Monoclinic Fe13Si2 from first principles

The starting structure is a guess, made by putting other elements into another crystal's structure, and relaxing or resizing it with learned potentials.

The geometry is from PBEsol (our DFT code, 420 eV cutoff) under symmetry constraints. Single-point runs followed with the hybrid HSE06 (our DFT code) and TASK (VASP). Values from the machine-learned potential SevenNet-l3i5 follow a separate relaxation.

Computing times, on virtual CPUs of a shared AMD EPYC server
Method | k-points | One run
PBEsol (our DFT code) | 8×8×5 | 80 s on 4 CPUs
TASK (VASP) | 8×8×5 | not given
r2SCAN (our DFT code) | 8×8×5 | 1.9 min on 2 CPUs
HSE06 (our DFT code) | 8×8×5 | 2.8 min on 16 CPUs
HSEsol (our DFT code) | 8×8×5 | 2.7 min on 16 CPUs
SevenNet-l3i5 | n/a | under 1 s on 1 CPU
One run is the wall time to compute the 15-atom cell from scratch, at fixed geometry with those k-points, plus any analysis of its bands, orbitals and charges, which differs between methods.

HSE06 tends to make a metal's bands too wide and its moments too large, so a GGA is often nearer to measurement. TASK is a meta-GGA for band gaps, whose exchange depends strongly on the kinetic energy density, with LDA correlation. The density of states is a broadened average over interpolated bands, and can be 20% or more from the value at the Fermi level itself. The spins were started parallel, and another order may lie lower.

Formation energy (eV/atom): PBEsol gives −0.201, SevenNet-l3i5 gives −0.207
Spin moment per atom (μB): PBEsol gives 1.67, HSE06 gives 2.30, TASK gives 2.19
Volume per atom (Å³): PBEsol gives 10.72, SevenNet-l3i5 gives 11.27
Bulk modulus (GPa): SevenNet-l3i5 gives 169
Density of states within 0.4 eV of E_F (states/eV per atom): PBEsol gives 0.86, HSE06 gives 0.32, TASK gives 0.53

It has no band gap in PBEsol, and the states at the Fermi level are mainly Fe d. It has none in HSE06 or HSEsol either.

At 0 K, r2SCAN in our DFT code finds no imaginary vibration at the zone centre.

data_Fe13Si2
_symmetry_space_group_name_H-M 'C2/m'
_symmetry_Int_Tables_number 12
_cell_length_a 11.749
_cell_length_b 3.911
_cell_length_c 7.268
_cell_angle_alpha 90
_cell_angle_beta 105.57
_cell_angle_gamma 90
loop_
_atom_site_label
_atom_site_fract_x
_atom_site_fract_y
_atom_site_fract_z
Si1 0.1996 0 0.1983
Fe1 0 0 0
Fe2 0.0662 0 0.4014
Fe3 0.1343 0 0.8007
Fe4 0.2664 0 0.5976
Fe5 0.334 0 0.0012
Fe6 0.4007 0 0.4018
Fe7 0.5345 0 0.2